Relaxed structures from a DFT study of the reaction SiMe3(NMe2) → SiMe3* + NMe2* (dissociative adsorption) on bare amorphous Al2O3

They can include metastable forms, forms that only their symmetry keeps from distorting, and reference structures, such as a clean host or a free molecule. Many lattices were held, and may come from another functional. Learned potentials proposed many of the starting structures, and made any amorphous part.

A slab (36 Al, 5 C, 21 H, 1 N, 57 O and 1 Si atoms), relaxed in r2SCAN+rVV10 with the first 52 atoms held:
121
Lattice="10.3634 0 0 -0.0736 10.699 0 0 0 27.5" pbc="T T F"
H 0.559 4.656 6
H 9.607 0.713 6.199
H 5.632 10.403 6.731
O 0.467 5.129 6.829
O 9.748 10.666 6.761
H 9.216 6.821 7.071
O 5.081 10.394 7.52
H 5.85 3.325 7.611
H 1.074 0.032 7.696
O 8.667 6.339 7.703
O 9.895 2.857 7.856
O 7.309 9.059 7.923
O 7.394 1.112 8.008
O 5.21 2.731 8.013
O 2.407 3.369 8.13
Al 9.449 4.684 8.081
Al 1.776 5.05 8.104
O 2.843 6.349 8.106
Al 8.641 10.293 8.097
O 1.708 0.529 8.281
Al 1.059 2.227 8.485
Al 5.694 1.061 8.626
O 7.882 4.029 8.639
O 9.609 8.793 8.656
Al 8.473 2.212 8.85
Al 5.698 9.097 8.78
Al 8.071 7.672 8.858
O 3.776 9.044 9.201
Al 3.864 3.176 9.336
O 0.419 4.942 9.326
O 9.387 0.712 9.424
Al 3.141 7.388 9.432
O 4.031 1.361 9.509
O 6.329 7.542 9.528
Al 2.936 10.63 9.5
O 5.972 10.427 9.972
Al 6.879 4.149 10.114
O 0.801 2.328 10.245
O 5.134 4.168 10.174
Al 10.305 8.272 10.16
O 1.593 7.613 10.329
O 9.011 7.104 10.36
O 7.605 2.534 10.503
O 2.728 4.054 10.619
Al 0.226 0.58 10.739
O 4.096 6.629 10.674
Al 0.954 4.024 10.781
O 1.936 10.629 10.955
O 7.274 5.504 11.122
Al 5.875 6.843 11.183
O 9.971 9.604 11.252
Al 4.009 4.947 11.604
Al 8.909 5.979 11.726
Al 5.883 10.136 11.682
Al 8.128 1.846 12.017
O 10.068 4.572 11.984
Al 1.962 7.23 12.049
O 6.269 8.404 12.132
O 9.816 1.391 12.162
O 7.333 0.314 12.39
O 2.481 5.641 12.598
O 5.216 5.959 12.634
O 4.427 10.605 12.59
O 4.585 3.465 12.727
O 0.229 7.396 12.659
Al 2.542 10.445 12.671
O 2.699 8.576 12.867
Al 10.154 9.099 12.903
O 2.281 1.506 13.299
O 7.573 2.707 13.466
O 8.656 6.081 13.505
O 0.87 10.288 13.504
Al 0.434 1.285 13.695
O 8.589 8.952 13.748
Al 6.886 8.352 13.796
Al 3.466 2.635 13.857
Al 5.928 3.186 13.916
Al 9.88 4.442 13.873
Al 7.897 10.606 14.021
Al 4.865 0.037 14.389
O 0.039 2.853 14.354
Al 2.364 5.389 14.383
Al 5.063 6.054 14.354
O 4.946 1.794 14.581
O 0.667 5.513 14.637
Al 10.149 7.028 14.607
O 6.365 9.911 14.558
O 9.198 0.818 14.739
Al 2.659 8.387 14.692
O 6.426 7.084 14.837
O 3.039 3.93 14.882
O 6.076 4.674 14.873
O 3.489 6.726 14.884
Al 7.642 5.691 15.008
O 1.01 8.114 15.132
O 3.512 9.836 15.066
Al 8.721 2.52 15.2
O 8.676 4.299 15.236
O 8.849 6.876 15.877
H 7.857 0.037 16.646
N 7.66 2.141 16.632
H 6.259 0.627 17.149
H 9.499 9.563 17.115
C 7.343 0.838 17.178
H 7.348 4.146 17.201
H 5.938 3.1 17.433
C 7.038 3.14 17.482
Si 8.958 7.174 17.534
H 6.642 8.048 17.658
H 0.531 8.687 17.709
C 9.814 8.794 17.825
H 0.562 5.74 17.894
H 6.642 6.297 17.901
H 9.445 4.805 18.109
C 7.189 7.221 18.121
H 7.648 0.761 18.235
C 9.91 5.775 18.304
H 7.324 2.993 18.536
H 9.604 9.161 18.835
H 7.148 7.358 19.206
H 9.994 5.902 19.388

A slab (36 Al, 5 C, 21 H, 1 N, 57 O and 1 Si atoms), relaxed in r2SCAN+rVV10 with the first 52 atoms held:
121
Lattice="10.3634 0 0 -0.0736 10.699 0 0 0 27.5" pbc="T T F"
H 0.559 4.656 6
H 9.607 0.713 6.198
H 5.632 10.403 6.731
O 0.467 5.129 6.828
O 9.748 10.666 6.761
H 9.216 6.821 7.071
O 5.081 10.394 7.52
H 5.85 3.325 7.611
H 1.074 0.032 7.696
O 8.667 6.339 7.703
O 9.895 2.857 7.856
O 7.309 9.059 7.923
O 7.394 1.112 8.008
O 5.21 2.731 8.013
O 2.407 3.369 8.13
Al 9.449 4.684 8.081
Al 1.776 5.05 8.104
O 2.843 6.349 8.106
Al 8.641 10.293 8.097
O 1.708 0.529 8.281
Al 1.059 2.227 8.485
Al 5.694 1.061 8.626
O 7.882 4.029 8.639
O 9.609 8.793 8.656
Al 8.473 2.212 8.85
Al 5.698 9.097 8.78
Al 8.071 7.672 8.858
O 3.776 9.044 9.201
Al 3.864 3.176 9.336
O 0.419 4.942 9.326
O 9.387 0.712 9.424
Al 3.141 7.388 9.432
O 4.031 1.361 9.509
O 6.329 7.542 9.528
Al 2.936 10.63 9.5
O 5.972 10.427 9.972
Al 6.879 4.149 10.114
O 0.801 2.328 10.245
O 5.134 4.168 10.174
Al 10.305 8.272 10.16
O 1.593 7.613 10.329
O 9.011 7.104 10.36
O 7.605 2.534 10.503
O 2.728 4.054 10.619
Al 0.226 0.58 10.739
O 4.096 6.629 10.674
Al 0.954 4.024 10.782
O 1.936 10.629 10.955
O 7.274 5.504 11.122
Al 5.875 6.843 11.183
O 9.971 9.604 11.252
Al 4.009 4.947 11.604
Al 8.905 5.963 11.735
Al 5.947 10.159 11.693
Al 8.147 1.925 12.03
O 10.038 4.52 11.959
Al 1.882 7.196 12.041
O 6.343 8.418 12.139
O 9.83 1.396 12.189
O 7.279 0.456 12.528
O 4.44 10.557 12.545
O 2.441 5.627 12.582
O 5.2 5.987 12.648
O 0.122 7.38 12.645
O 4.628 3.509 12.693
Al 2.583 10.395 12.664
O 2.614 8.551 12.838
Al 10.124 9.133 12.949
O 2.421 1.526 13.193
O 7.677 3.145 13.165
Al 0.67 1.403 13.513
O 8.613 5.949 13.543
O 0.844 10.363 13.537
Al 3.58 2.659 13.83
Al 6.047 3.268 13.795
Al 9.63 4.252 13.824
Al 6.902 8.367 13.835
O 8.568 9.103 13.832
Al 7.844 0.019 14.209
Al 4.842 0.044 14.335
O 0.073 2.741 14.398
Al 2.288 5.329 14.357
Al 5.049 6.058 14.369
O 5.077 1.807 14.483
O 0.566 5.342 14.549
Al 10.117 6.887 14.563
O 6.269 9.861 14.598
Al 2.612 8.357 14.654
O 3.025 3.895 14.855
O 6.044 4.659 14.906
O 3.435 6.698 14.868
O 6.438 7.063 14.854
O 3.398 9.887 14.924
O 0.955 8.036 15.044
Al 7.624 5.601 15.089
O 8.511 1.096 15.282
O 8.625 4.152 15.392
Al 9.286 2.551 15.824
O 8.85 6.8 15.868
H 8.303 9.665 16.931
H 6.773 8.793 17.121
H 0.42 4.429 17.189
N 10.017 2.495 17.449
Si 8.709 7.285 17.472
C 7.788 8.896 17.517
H 6.717 5.805 17.749
H 0.578 8.261 17.722
C 0.472 3.599 17.902
H 9.481 0.538 17.96
H 1.533 3.316 17.999
H 8.208 4.956 18.204
C 7.693 5.922 18.243
H 0.613 6.543 18.15
C 0.027 7.463 18.226
C 10.078 1.368 18.346
H 0.747 1.005 18.485
H 7.711 9.273 18.542
H 0.146 3.98 18.886
H 9.692 1.617 19.349
H 7.469 6.143 19.291
H 10.308 7.721 19.287
